Relaxed structures from a DFT study of these cases:
- C in place of one Ir atom in the top plane of the stepped Ir(211) surface
- C in place of one Ir atom 0.7 Å below the stepped Ir(211) surface
- C in place of one Ir atom 2.2 Å below the stepped Ir(211) surface
- C in place of one Ir atom 4.6 Å below the stepped Ir(211) surface

They can include metastable forms, forms that only their symmetry keeps from distorting, and reference structures, such as a clean host or a free molecule. Many lattices were held, and may come from another functional. Learned potentials proposed many of the starting structures, and made any amorphous part.

A slab (1 C and 55 Ir atoms), relaxed in rev-vdW-DF2 with the first 16 atoms held:
56
Lattice="8.6346 0 0 -1.7269 8.4602 0 0 0 23.7" pbc="T T F"
Ir 4.317 1.762 5.5
Ir 6.044 3.878 5.5
Ir -0.864 5.993 5.5
Ir 0.864 8.108 5.5
Ir 6.908 1.41 6.288
Ir 0 3.525 6.288
Ir 1.727 5.64 6.288
Ir 3.454 7.755 6.288
Ir 0.864 1.058 7.076
Ir 2.59 3.173 7.076
Ir 4.317 5.288 7.076
Ir 6.044 7.403 7.076
Ir 3.454 0.705 7.865
Ir 5.181 2.82 7.865
Ir 6.908 4.935 7.865
Ir 0 7.05 7.865
Ir 6.06 0.333 8.622
Ir 7.788 2.45 8.627
Ir 0.883 4.57 8.628
Ir 2.612 6.686 8.625
Ir 1.738 2.109 9.429
Ir 3.468 4.216 9.426
Ir 5.187 6.333 9.428
Ir -1.713 8.452 9.429
Ir 4.328 1.754 10.203
Ir 6.049 3.868 10.201
Ir -0.854 5.989 10.204
Ir 0.874 8.1 10.204
Ir 6.923 1.409 10.974
Ir 0.003 3.525 10.996
Ir 1.738 5.63 10.964
Ir 3.462 7.751 10.993
Ir 0.863 1.059 11.785
Ir 2.592 3.173 11.788
Ir 4.321 5.295 11.792
Ir 6.052 7.393 11.754
Ir 5.181 2.811 12.536
Ir 6.895 4.945 12.54
Ir -0.003 7.054 12.544
Ir 3.461 0.701 12.568
Ir 6.023 0.331 13.333
Ir 7.782 2.465 13.313
Ir 0.891 4.575 13.309
Ir 2.608 6.686 13.355
Ir 1.739 2.1 14.213
Ir 3.473 4.244 14.199
Ir 5.175 6.331 14.243
Ir -1.639 8.45 14.196
Ir 4.281 1.808 14.84
Ir 6.009 3.876 14.852
Ir -0.833 5.965 14.866
Ir 0.896 8.096 14.853
C 5.221 8.09 15.141
Ir 6.879 1.53 15.625
Ir -0.07 3.559 15.571
Ir 1.642 5.624 15.552

A slab (1 C and 55 Ir atoms), relaxed in rev-vdW-DF2 with the first 16 atoms held:
56
Lattice="8.6346 0 0 -1.7269 8.4602 0 0 0 23.7" pbc="T T F"
Ir 4.317 1.762 5.5
Ir 6.044 3.878 5.5
Ir -0.864 5.993 5.5
Ir 0.864 8.108 5.5
Ir 6.908 1.41 6.288
Ir 0 3.525 6.288
Ir 1.727 5.64 6.288
Ir 3.454 7.755 6.288
Ir 0.864 1.058 7.076
Ir 2.59 3.173 7.076
Ir 4.317 5.288 7.076
Ir 6.044 7.403 7.076
Ir 3.454 0.705 7.865
Ir 5.181 2.82 7.865
Ir 6.908 4.935 7.865
Ir 0 7.05 7.865
Ir 6.063 0.332 8.626
Ir 7.789 2.447 8.63
Ir 0.887 4.569 8.63
Ir 2.615 6.684 8.626
Ir 1.741 2.104 9.427
Ir 3.468 4.221 9.425
Ir 5.191 6.337 9.43
Ir -1.715 8.448 9.425
Ir 4.329 1.758 10.209
Ir 6.053 3.872 10.197
Ir -0.856 5.985 10.197
Ir 0.87 8.097 10.209
Ir 6.915 1.405 10.972
Ir -0.004 3.528 10.998
Ir 1.733 5.634 10.972
Ir 3.465 7.746 10.988
Ir 0.876 1.058 11.791
Ir 2.593 3.16 11.791
Ir 4.315 5.283 11.771
Ir 6.049 7.406 11.771
Ir 6.904 4.938 12.527
Ir 3.481 0.683 12.552
Ir 5.16 2.809 12.552
Ir 0.007 7.073 12.552
Ir 7.783 2.441 13.305
Ir 0.891 4.576 13.305
Ir 6.053 0.308 13.376
Ir 2.636 6.698 13.377
Ir 5.216 6.317 14.117
Ir 1.706 2.132 14.212
Ir 3.484 4.286 14.167
Ir 6.859 8.42 14.167
Ir 4.43 1.787 14.922
Ir 6.034 3.908 14.853
Ir -0.896 5.996 14.853
Ir 0.862 7.992 14.922
Ir 6.973 1.538 15.574
Ir -0.087 3.595 15.585
Ir 1.614 5.55 15.574
C 2.742 1.286 15.694

A slab (1 C and 55 Ir atoms), relaxed in rev-vdW-DF2 with the first 16 atoms held:
56
Lattice="8.6346 0 0 -1.7269 8.4602 0 0 0 23.7" pbc="T T F"
Ir 4.317 1.762 5.5
Ir 6.044 3.878 5.5
Ir -0.864 5.993 5.5
Ir 0.864 8.108 5.5
Ir 6.908 1.41 6.288
Ir 0 3.525 6.288
Ir 1.727 5.64 6.288
Ir 3.454 7.755 6.288
Ir 0.864 1.058 7.076
Ir 2.59 3.173 7.076
Ir 4.317 5.288 7.076
Ir 6.044 7.403 7.076
Ir 3.454 0.705 7.865
Ir 5.181 2.82 7.865
Ir 6.908 4.935 7.865
Ir 0 7.05 7.865
Ir 6.062 0.338 8.623
Ir 7.793 2.45 8.615
Ir 0.883 4.567 8.628
Ir 2.613 6.68 8.615
Ir 1.739 2.101 9.431
Ir 3.47 4.221 9.431
Ir 5.189 6.338 9.432
Ir -1.719 8.454 9.432
Ir 4.332 1.75 10.183
Ir 6.058 3.878 10.19
Ir -0.865 5.994 10.215
Ir 0.865 8.094 10.19
Ir 6.909 1.408 10.981
Ir 0.005 3.524 10.985
Ir 1.729 5.635 10.985
Ir 3.456 7.754 10.981
Ir 0.852 1.041 11.778
Ir 2.567 3.191 11.755
Ir 4.332 5.302 11.778
Ir 6.051 7.397 11.789
Ir 6.888 4.932 12.546
Ir 0 7.071 12.546
Ir 3.481 0.662 12.574
Ir 5.228 2.803 12.574
Ir 6.076 0.327 13.329
Ir 7.794 2.438 13.341
Ir 0.863 4.583 13.339
Ir 2.625 6.682 13.341
C 3.449 2.472 13.573
Ir 5.203 6.33 14.204
Ir -1.707 8.441 14.203
Ir 1.656 2.057 14.331
Ir 3.497 4.311 14.331
Ir 6.107 3.898 14.884
Ir -0.875 6.002 14.887
Ir 0.857 8.042 14.884
Ir 6.741 1.421 15.545
Ir 3.41 7.917 15.545
Ir -0.036 3.579 15.601
Ir 1.667 5.665 15.601

A slab (1 C and 55 Ir atoms), relaxed in rev-vdW-DF2 with the first 16 atoms held:
56
Lattice="8.6346 0 0 -1.7269 8.4602 0 0 0 23.7" pbc="T T F"
Ir 4.317 1.762 5.5
Ir 6.044 3.878 5.5
Ir -0.864 5.993 5.5
Ir 0.864 8.108 5.5
Ir 6.908 1.41 6.288
Ir 0 3.525 6.288
Ir 1.727 5.64 6.288
Ir 3.454 7.755 6.288
Ir 0.864 1.058 7.076
Ir 2.59 3.173 7.076
Ir 4.317 5.288 7.076
Ir 6.044 7.403 7.076
Ir 3.454 0.705 7.865
Ir 5.181 2.82 7.865
Ir 6.908 4.935 7.865
Ir 0 7.05 7.865
Ir 6.065 0.335 8.628
Ir 7.787 2.445 8.626
Ir 0.876 4.572 8.622
Ir 2.616 6.687 8.627
Ir 1.744 2.106 9.426
Ir 3.466 4.215 9.426
Ir 5.191 6.341 9.434
Ir -1.721 8.451 9.434
Ir 4.341 1.744 10.213
Ir 6.053 3.87 10.201
Ir -0.855 5.986 10.204
Ir 0.873 8.1 10.201
Ir 6.92 1.399 11.012
Ir 0.009 3.519 10.971
Ir 1.734 5.632 10.971
Ir 3.468 7.745 11.012
Ir 0.851 1.057 11.778
Ir 2.601 3.164 11.793
Ir 4.316 5.3 11.778
Ir 6.035 7.41 11.777
Ir 3.489 0.701 12.542
Ir 5.192 2.788 12.542
Ir 6.892 4.949 12.532
Ir -0.016 7.063 12.532
Ir 7.782 2.454 13.299
Ir 0.898 4.554 13.323
Ir 2.606 6.69 13.299
Ir 1.743 2.082 14.202
Ir 3.49 4.222 14.202
Ir 5.208 6.296 14.189
Ir -1.673 8.444 14.19
Ir 4.332 1.751 14.8
Ir 6.04 3.864 14.828
Ir 0.876 8.115 14.828
Ir -0.804 5.944 14.853
C 5.344 7.975 15.286
Ir 6.855 1.48 15.521
Ir 3.375 7.793 15.521
Ir -0.053 3.535 15.551
Ir 1.706 5.69 15.551

A slab (1 C and 55 Ir atoms), relaxed in rev-vdW-DF2 with the first 16 atoms held:
56
Lattice="8.6346 0 0 -1.7269 8.4602 0 0 0 23.7" pbc="T T F"
Ir 4.317 1.762 5.5
Ir 6.044 3.878 5.5
Ir -0.864 5.993 5.5
Ir 0.864 8.108 5.5
Ir 6.908 1.41 6.288
Ir 0 3.525 6.288
Ir 1.727 5.64 6.288
Ir 3.454 7.755 6.288
Ir 0.864 1.058 7.076
Ir 2.59 3.173 7.076
Ir 4.317 5.288 7.076
Ir 6.044 7.403 7.076
Ir 3.454 0.705 7.865
Ir 5.181 2.82 7.865
Ir 6.908 4.935 7.865
Ir 0 7.05 7.865
Ir 6.056 0.338 8.611
Ir 7.788 2.459 8.611
Ir 0.901 4.586 8.665
Ir 2.595 6.66 8.665
Ir 1.723 2.111 9.404
Ir 3.443 4.239 9.414
Ir 5.184 6.35 9.404
Ir -1.717 8.453 9.436
Ir 4.313 1.765 10.196
Ir 6.04 3.881 10.196
Ir -0.81 5.98 10.207
Ir 0.886 8.057 10.207
Ir 6.913 1.406 10.983
Ir -0.013 3.518 10.957
Ir 3.459 7.769 10.956
Ir 2.577 3.112 11.733
Ir 4.374 5.314 11.733
Ir 0.871 1.056 11.784
Ir 6.048 7.396 11.784
Ir 3.448 0.703 12.528
Ir 5.177 2.824 12.534
Ir 6.909 4.942 12.528
Ir 0.004 7.047 12.511
C 2.732 4.82 12.801
Ir 6.077 0.332 13.32
Ir 7.798 2.44 13.32
Ir 0.802 4.571 13.345
Ir 2.59 6.761 13.344
Ir 1.741 2.086 14.232
Ir 5.213 6.338 14.232
Ir -1.711 8.447 14.183
Ir 3.457 4.228 14.573
Ir 4.314 1.76 14.863
Ir 6.046 3.881 14.863
Ir -0.852 5.99 14.868
Ir 0.868 8.097 14.868
Ir 6.872 1.439 15.586
Ir -0.076 3.533 15.591
Ir 3.431 7.829 15.591
Ir 1.645 5.707 15.652

A slab (1 C and 55 Ir atoms), relaxed in rev-vdW-DF2 with the first 16 atoms held:
56
Lattice="8.6346 0 0 -1.7269 8.4602 0 0 0 23.7" pbc="T T F"
Ir 4.317 1.762 5.5
Ir 6.044 3.878 5.5
Ir -0.864 5.993 5.5
Ir 0.864 8.108 5.5
Ir 6.908 1.41 6.288
Ir 0 3.525 6.288
Ir 1.727 5.64 6.288
Ir 3.454 7.755 6.288
Ir 0.864 1.058 7.076
Ir 2.59 3.173 7.076
Ir 4.317 5.288 7.076
Ir 6.044 7.403 7.076
Ir 3.454 0.705 7.865
Ir 5.181 2.82 7.865
Ir 6.908 4.935 7.865
Ir 0 7.05 7.865
Ir 6.069 0.335 8.631
Ir 7.794 2.447 8.631
Ir 0.908 4.472 8.645
Ir 2.708 6.677 8.646
Ir 8.628 0.005 9.453
Ir 1.748 2.1 9.459
Ir 3.476 4.212 9.465
C 0.951 6.274 9.521
Ir 5.2 6.328 9.46
Ir 4.333 1.753 10.222
Ir 6.056 3.865 10.222
Ir -0.89 5.943 10.291
Ir 0.907 8.144 10.291
Ir 6.917 1.402 11.004
Ir 0.009 3.481 11.023
Ir 3.499 7.755 11.023
Ir 0.88 1.044 11.819
Ir 2.584 3.203 11.797
Ir 4.287 5.288 11.797
Ir 6.061 7.389 11.82
Ir 3.463 0.702 12.573
Ir 5.174 2.826 12.556
Ir 6.913 4.927 12.573
Ir 0.016 7.037 12.583
Ir 0.9 4.591 13.292
Ir 2.59 6.661 13.292
Ir 6.081 0.329 13.351
Ir 7.803 2.437 13.35
Ir 1.75 2.103 14.223
Ir 3.456 4.229 14.181
Ir 5.197 6.325 14.223
Ir -1.711 8.448 14.213
Ir 4.324 1.767 14.88
Ir 6.042 3.871 14.88
Ir -0.858 5.987 14.893
Ir 0.871 8.104 14.893
Ir 6.861 1.449 15.605
Ir -0.053 3.567 15.561
Ir 1.668 5.689 15.572
Ir 3.403 7.8 15.561
